Relaxed structures: Pnma NdRhO3(001) on F-43m CdTe(110)

2 cells of NdRhO3(001) on 3 of CdTe(110), with [010] along [1-1-2]; the film is strained by +2.9% and −2.9% in the plane and +0.5% along its normal. The learned potential PET-MAD placed the film on the substrate, for up to three pairs of terminations. DFT then relaxed up to 6 Å on each side of the interface, with the rest of the substrate held and the rest of the film rigid, and the same atoms of each slab alone.

The interface (30 Cd, 36 Nd, 108 O, 36 Rh and 30 Te atoms), relaxed in r2SCAN+rVV10:
240
Lattice="4.6152 6.5269 0 -9.2304 6.5269 0 0 0 60.48" pbc="T T F"
Te -4.618 5.041 7.065
Te -0.002 5.041 7.065
Te -4.618 11.568 7.065
Cd -2.311 3.733 7.871
Cd 2.304 3.733 7.871
Cd -2.311 10.26 7.871
Cd -4.616 6.459 9.485
Cd -0.001 6.459 9.485
Cd -4.616 12.986 9.485
Te -6.926 8.105 9.613
Te -2.31 8.105 9.613
Te 2.305 8.106 9.613
Cd -2.308 3.264 11.876
Cd 2.308 3.264 11.876
Te -4.615 4.895 11.876
Te 0 4.895 11.876
Cd -2.308 9.79 11.876
Te -4.615 11.422 11.876
Cd 0 0 14.183
Te -2.308 1.632 14.183
Cd -4.615 6.527 14.183
Cd 0 6.527 14.183
Te -6.923 8.159 14.183
Te -2.308 8.159 14.183
Cd -2.308 3.264 16.491
Cd 2.308 3.264 16.491
Te -4.615 4.895 16.491
Te 0 4.895 16.491
Cd -2.308 9.79 16.491
Te -4.615 11.422 16.491
Cd 0 0 18.799
Te -2.308 1.632 18.799
Cd -4.615 6.527 18.799
Cd 0 6.527 18.799
Te -6.923 8.159 18.799
Te -2.308 8.159 18.799
Cd -2.308 3.264 21.106
Cd 2.308 3.263 21.106
Te -4.615 4.895 21.106
Te 0 4.895 21.106
Cd -2.308 9.79 21.106
Te -4.615 11.422 21.106
Cd 0 0 23.414
Te -2.308 1.632 23.414
Cd -4.615 6.527 23.414
Cd 0 6.527 23.414
Te -6.923 8.159 23.414
Te -2.308 8.159 23.414
Cd 2.131 3.569 25.411
Te -4.559 11.243 25.494
Te -0.253 4.972 25.708
Cd -2.186 9.762 25.73
Te -4.546 4.897 25.929
Cd -2.296 2.973 26.006
Cd -8.601 6.167 27.732
Te -7.317 8.603 27.694
Cd 0 6.72 27.887
Cd -5.084 7.024 27.858
Te 2.691 7.567 28.124
Te -2.583 8.337 28.181
O -3.559 2.83 29.837
O -8.007 5.846 29.811
O -0.838 6.243 29.82
O -5.329 9.623 29.988
O -5.133 6.63 30.104
O -1.043 3.68 30.29
Nd -2.952 5.058 30.272
Rh -1.954 1.898 30.656
Nd 3.71 5.248 30.712
Rh -3.96 8.401 30.713
Rh -6.409 5.029 30.766
Nd -7.081 8.076 30.846
Rh 0.336 5.023 30.852
Nd -0.68 8.362 30.885
O 1.734 6.576 31.24
O -2.622 9.791 31.341
O -0.115 1.142 31.686
O 1.661 3.66 31.777
O -4.666 4.45 31.822
O -2.804 6.887 31.791
O -6.909 6.058 32.398
O -5.1 8.52 32.417
O -2.388 2.513 32.556
O -0.28 5.407 32.669
O -4.988 11.431 32.885
O -0.399 8.195 33.108
Nd -0.271 3.113 33.281
Nd -4.729 6.391 33.328
Rh -8.584 6.649 33.37
Rh -6.3 9.881 33.414
Rh -3.944 3.395 33.461
Rh -1.648 6.598 33.472
Nd 1.527 6.858 33.592
Nd -3.124 10.099 33.607
O -2.853 5.036 33.987
O -7.571 8.355 33.958
O -0.946 0.707 34.506
O -5.607 4.034 34.484
O 1.91 4.721 34.535
O -2.822 7.948 34.478
O -3.296 2.439 35.145
O -7.909 5.666 35.061
O -5.118 9.605 35.081
O -0.544 6.34 35.174
O -0.521 3.396 35.607
O -5.136 6.659 35.607
Nd -0.793 8.493 36.032
Nd -5.409 11.756 36.032
Rh -1.658 1.745 36.137
Rh -6.274 5.009 36.137
Rh 0.651 5.007 36.14
Rh -3.964 8.27 36.14
Nd -2.525 4.786 36.244
Nd -7.14 8.049 36.244
O 1.819 6.617 36.67
O -2.796 9.88 36.67
O -0.035 1.122 37.18
O 1.803 3.654 37.16
O -4.65 4.386 37.18
O -2.812 6.918 37.16
O -2.344 2.757 37.781
O -0.507 5.289 37.804
O -6.96 6.021 37.781
O -5.122 8.552 37.804
O -0.49 8.25 38.29
O -5.106 11.513 38.29
Nd -0.217 3.154 38.72
Nd -4.832 6.418 38.72
Rh -3.964 3.375 38.824
Rh -8.58 6.638 38.824
Rh -1.656 6.641 38.823
Rh -6.271 9.904 38.823
Nd 1.514 6.86 38.925
Nd -3.101 10.124 38.925
O -2.83 5.029 39.355
O -7.446 8.293 39.355
O 1.809 4.728 39.846
O -2.806 7.991 39.846
O -0.973 0.734 39.868
O -5.588 3.997 39.868
O -3.28 2.365 40.466
O -7.895 5.628 40.466
O -0.492 6.359 40.487
O -5.107 9.623 40.487
O -0.521 3.396 40.978
O -5.136 6.659 40.978
Nd -0.793 8.493 41.403
Nd -5.409 11.756 41.403
Rh -1.658 1.745 41.508
Rh -6.274 5.009 41.508
Rh 0.651 5.007 41.51
Rh -3.964 8.27 41.51
Nd -2.525 4.786 41.615
Nd -7.14 8.049 41.615
O 1.819 6.617 42.041
O -2.796 9.88 42.041
O -0.035 1.122 42.55
O 1.803 3.654 42.53
O -4.65 4.386 42.55
O -2.812 6.918 42.53
O -2.344 2.757 43.152
O -0.507 5.289 43.174
O -6.96 6.021 43.152
O -5.122 8.552 43.174
O -0.49 8.25 43.66
O -5.106 11.513 43.66
Nd -0.217 3.154 44.091
Nd -4.832 6.418 44.091
Rh -3.964 3.375 44.195
Rh -8.58 6.638 44.195
Rh -1.656 6.641 44.194
Rh -6.271 9.904 44.194
Nd 1.514 6.86 44.296
Nd -3.101 10.124 44.296
O -2.83 5.029 44.725
O -7.446 8.293 44.725
O -0.973 0.734 45.238
O -5.588 3.997 45.238
O 1.809 4.728 45.217
O -2.806 7.991 45.217
O -3.28 2.365 45.837
O -7.895 5.628 45.837
O -0.492 6.359 45.857
O -5.107 9.623 45.857
O -0.521 3.396 46.348
O -5.136 6.659 46.348
Nd -0.793 8.493 46.773
Nd -5.409 11.756 46.773
Rh -1.658 1.745 46.878
Rh -6.274 5.009 46.878
Rh 0.651 5.007 46.881
Rh -3.964 8.27 46.881
Nd -2.525 4.786 46.985
Nd -7.14 8.049 46.985
O 1.819 6.617 47.411
O -2.796 9.88 47.411
O -0.035 1.122 47.92
O 1.803 3.654 47.9
O -4.65 4.386 47.92
O -2.812 6.918 47.9
O -2.349 2.723 48.548
O -6.964 5.987 48.548
O -0.507 5.313 48.552
O -5.123 8.576 48.552
O -0.46 8.233 49.087
O -5.075 11.497 49.087
Nd -0.274 3.202 49.592
Rh -3.973 3.377 49.629
Nd -4.889 6.466 49.592
Rh -8.588 6.64 49.629
Rh -1.662 6.638 49.622
Rh -6.277 9.902 49.622
Nd 1.46 6.877 49.73
Nd -3.155 10.14 49.73
O -2.914 5.074 50.163
O -7.53 8.338 50.163
O -0.982 0.842 50.543
O -5.597 4.106 50.543
O 1.685 4.643 50.516
O -2.931 7.907 50.516
O -3.254 2.413 51.312
O -7.87 5.676 51.312
O -0.506 6.309 51.313
O -5.121 9.573 51.313
O -0.657 3.497 52.075
O -5.272 6.761 52.075
Rh -1.512 1.634 52.265
Rh -6.127 4.897 52.265
Rh 0.822 4.933 52.264
Rh -3.793 8.197 52.264
Nd -2.661 4.921 52.465
Nd -7.277 8.184 52.465
Nd -0.703 8.43 52.526
Nd -5.318 11.694 52.526
O 1.933 6.56 52.736
O -2.682 9.824 52.736
O -0.036 0.808 53.296
O 2.09 3.815 53.293
O -4.651 4.072 53.296
O -2.525 7.079 53.293

The strained slab of Pnma NdRhO3(001) alone (36 Nd, 108 O and 36 Rh atoms), relaxed in r2SCAN+rVV10:
180
Lattice="4.6152 6.5269 0 -9.2304 6.5269 0 0 0 38.4" pbc="T T F"
O -3.402 2.812 7.484
O -0.932 6.305 7.485
O -7.97 5.969 7.702
O -5.43 9.562 7.703
Nd -2.93 5.099 8.005
O -1 3.732 8.084
O -5.162 6.677 8.065
Nd -5.44 11.769 8.389
Nd -0.594 8.341 8.463
Rh -1.915 2.024 8.557
Rh -6.421 5.102 8.601
Rh 0.305 5.164 8.56
Nd -7.122 8.064 8.57
Rh -4.097 8.389 8.606
O -2.588 9.75 8.837
O 1.826 6.629 8.893
O -0.124 1.23 9.505
O 1.649 3.741 9.508
O -4.627 4.388 9.551
O -2.826 6.935 9.555
O -6.908 6.033 10.262
O -5.16 8.526 10.255
O -2.38 2.496 10.383
O -0.296 5.444 10.387
O -4.977 11.44 10.587
O -0.398 8.203 10.717
Nd -0.228 3.186 11.041
Nd -4.712 6.358 11.073
Rh -8.602 6.679 11.146
Rh -3.952 3.38 11.199
Rh -1.651 6.635 11.205
Rh -6.312 9.919 11.152
Nd -3.086 10.104 11.25
Nd 1.519 6.844 11.31
O -2.832 5.028 11.735
O -7.588 8.391 11.725
O -5.611 4.026 12.225
O -2.815 7.986 12.223
O 1.885 4.732 12.275
O 3.638 7.214 12.273
O -7.921 5.644 12.803
O -5.093 9.629 12.801
O -3.315 2.416 12.892
O -0.521 6.361 12.896
O -0.529 3.4 13.356
O -5.144 6.664 13.356
Nd -0.801 8.497 13.781
Nd -5.416 11.761 13.781
Rh -1.666 1.75 13.886
Rh -6.281 5.013 13.886
Rh 0.644 5.011 13.889
Rh -3.972 8.275 13.889
Nd -2.532 4.79 13.993
Nd -7.147 8.053 13.993
O 1.811 6.621 14.419
O -2.804 9.885 14.419
O -0.043 1.127 14.928
O 1.795 3.659 14.908
O -4.658 4.39 14.928
O -2.82 6.922 14.908
O -2.352 2.762 15.53
O -6.967 6.025 15.53
O -0.514 5.293 15.553
O -5.129 8.557 15.553
O -0.498 8.255 16.039
O -5.113 11.518 16.039
Nd -0.225 3.159 16.469
Nd -4.84 6.422 16.469
Rh -3.972 3.38 16.573
Rh -8.587 6.643 16.573
Rh -1.664 6.645 16.572
Rh -6.279 9.909 16.572
Nd 1.506 6.865 16.674
Nd -3.109 10.128 16.674
O -2.838 5.034 17.104
O -7.453 8.297 17.104
O -0.981 0.738 17.616
O -5.596 4.002 17.616
O 1.801 4.732 17.595
O -2.814 7.995 17.595
O -3.288 2.369 18.215
O -7.903 5.633 18.215
O -0.5 6.364 18.235
O -5.115 9.627 18.235
O -0.529 3.4 18.726
O -5.144 6.664 18.726
Nd -0.801 8.497 19.151
Nd -5.416 11.761 19.151
Rh -1.666 1.75 19.256
Rh -6.281 5.013 19.256
Rh 0.644 5.011 19.259
Rh -3.972 8.275 19.259
Nd -2.532 4.79 19.363
Nd -7.147 8.053 19.363
O 1.811 6.621 19.789
O -2.804 9.885 19.789
O -0.043 1.127 20.299
O 1.795 3.659 20.279
O -4.658 4.39 20.299
O -2.82 6.922 20.279
O -2.352 2.762 20.901
O -0.514 5.293 20.923
O -6.967 6.025 20.901
O -5.129 8.557 20.923
O -0.498 8.255 21.409
O -5.113 11.518 21.409
Nd -0.225 3.159 21.84
Nd -4.84 6.422 21.84
Rh -3.972 3.38 21.943
Rh -8.587 6.643 21.943
Rh -1.664 6.645 21.942
Rh -6.279 9.909 21.942
Nd 1.506 6.865 22.045
Nd -3.109 10.128 22.045
O -2.838 5.034 22.474
O -7.453 8.297 22.474
O -0.981 0.738 22.987
O -5.596 4.002 22.987
O 1.801 4.732 22.965
O -2.814 7.995 22.965
O -3.288 2.369 23.586
O -7.903 5.633 23.586
O -0.5 6.364 23.606
O -5.115 9.627 23.606
O -0.529 3.4 24.097
O -5.144 6.664 24.097
Nd -0.801 8.497 24.522
Nd -5.416 11.761 24.522
Rh -1.666 1.75 24.627
Rh -6.281 5.013 24.627
Rh 0.644 5.011 24.629
Rh -3.972 8.275 24.629
Nd -2.532 4.79 24.734
Nd -7.147 8.053 24.734
O 1.811 6.621 25.16
O -2.804 9.885 25.16
O 1.795 3.659 25.649
O -2.82 6.922 25.649
O -0.043 1.127 25.669
O -4.658 4.39 25.669
O -2.357 2.728 26.297
O -0.515 5.317 26.301
O -6.972 5.991 26.297
O -5.13 8.581 26.301
O -0.468 8.238 26.835
O -5.083 11.501 26.835
Nd -0.282 3.207 27.341
Nd -4.897 6.47 27.341
Rh -3.981 3.381 27.377
Rh -8.596 6.644 27.377
Rh -1.67 6.643 27.371
Rh -6.285 9.906 27.371
Nd 1.452 6.881 27.479
Nd -3.163 10.145 27.479
O -2.922 5.079 27.912
O -7.537 8.342 27.912
O -0.99 0.847 28.292
O -5.605 4.11 28.292
O 1.677 4.648 28.265
O -2.938 7.911 28.265
O -3.262 2.417 29.061
O -7.877 5.681 29.061
O -0.513 6.314 29.062
O -5.128 9.577 29.062
O -0.664 3.502 29.823
O -5.28 6.765 29.823
Rh -1.519 1.638 30.014
Rh -6.135 4.902 30.014
Rh 0.814 4.938 30.013
Rh -3.801 8.201 30.013
Nd -2.669 4.925 30.213
Nd -7.284 8.189 30.213
Nd -0.711 8.435 30.274
Nd -5.326 11.698 30.274
O 1.925 6.565 30.485
O -2.69 9.828 30.485
O -0.043 0.813 31.045
O 2.083 3.82 31.042
O -4.658 4.076 31.045
O -2.533 7.083 31.042
